Relaxed crystal structures

NaMn(CN)3 (R-3), relaxed in r2SCAN:
{"group": "R-3", "cell": {"a": 6.437, "c": 19.442}, "sites": [["Na", "6c", 0, 0, 0.1862], ["Mn", "3a", 0, 0, 0], ["Mn", "3b", 0, 0, 0.5], ["C", "18f", 0.0284, 0.2489, 0.0608], ["N", "18f", 0.0056, 0.2864, 0.4369]]}

Li2MnTeO6 (R-3), relaxed in r2SCAN:
{"group": "R-3", "cell": {"a": 5.008, "c": 28.562}, "sites": [["Li", "6c", 0, 0, 0.1805], ["Li", "6c", 0, 0, 0.3132], ["Mn", "6c", 0, 0, 0.0814], ["Te", "6c", 0, 0, 0.4202], ["O", "18f", 0.2928, -0.0264, 0.1216], ["O", "18f", 0.0384, -0.3005, 0.047]]}

LiMnIO6 (R-3), relaxed in r2SCAN:
{"group": "R-3", "cell": {"a": 4.971, "c": 29.695}, "sites": [["Li", "3a", 0, 0, 0], ["Li", "3b", 0, 0, 0.5], ["Mn", "6c", 0, 0, 0.4098], ["I", "6c", 0, 0, 0.2535], ["O", "18f", 0.3787, -0.0071, 0.1146], ["O", "18f", 0.6426, 0.0077, 0.0438]]}

Li2Mn3Sb2O12 (R-3), relaxed in r2SCAN:
{"group": "R-3", "cell": {"a": 5.093, "c": 29.191}, "sites": [["Li", "6c", 0, 0, 0.0571], ["Mn", "3b", 0, 0, 0.5], ["Mn", "6c", 0, 0, 0.1684], ["Sb", "6c", 0, 0, 0.3334], ["O", "18f", 0.3583, 0.0002, 0.0378], ["O", "18f", 0.3255, 0.3288, 0.1354]]}

Li2MnTeO6 (P-31c), relaxed in r2SCAN:
{"group": "P-31c", "cell": {"a": 5.006, "c": 9.484}, "sites": [["Te", "2a", 0, 0, 0.25], ["Mn", "2c", "1/3", "2/3", 0.25], ["Li", "4f", "1/3", "2/3", 0.5497], ["O", "12i", 0.3026, -0.0378, 0.3621]]}

Li2MnTeO6 (R-3), relaxed in PBEsol:
{"group": "R-3", "cell": {"a": 5.013, "c": 28.586}, "sites": [["Li", "6c", 0, 0, 0.1803], ["Li", "6c", 0, 0, 0.3126], ["Mn", "6c", 0, 0, 0.0815], ["Te", "6c", 0, 0, 0.4204], ["O", "18f", 0.2915, -0.0246, 0.1218], ["O", "18f", 0.0381, -0.2982, 0.0469]]}

Li2Mn3Te2O12 (R-3), relaxed in r2SCAN:
{"group": "R-3", "cell": {"a": 5.004, "c": 27.948}, "sites": [["Li", "6c", 0, 0, 0.151], ["Mn", "3a", 0, 0, 0], ["Mn", "6c", 0, 0, 0.2525], ["Te", "6c", 0, 0, 0.417], ["O", "18f", 0.3762, 0.0111, 0.1206], ["O", "18f", 0.6439, 0.0006, 0.0452]]}

NaMnIO6 (R-3), relaxed in r2SCAN:
{"group": "R-3", "cell": {"a": 5.001, "c": 33.132}, "sites": [["Na", "3a", 0, 0, 0], ["Na", "3b", 0, 0, 0.5], ["Mn", "6c", 0, 0, 0.4098], ["I", "6c", 0, 0, 0.2549], ["O", "18f", 0.3784, -0.0029, 0.1098], ["O", "18f", 0.6298, 0.005, 0.046]]}
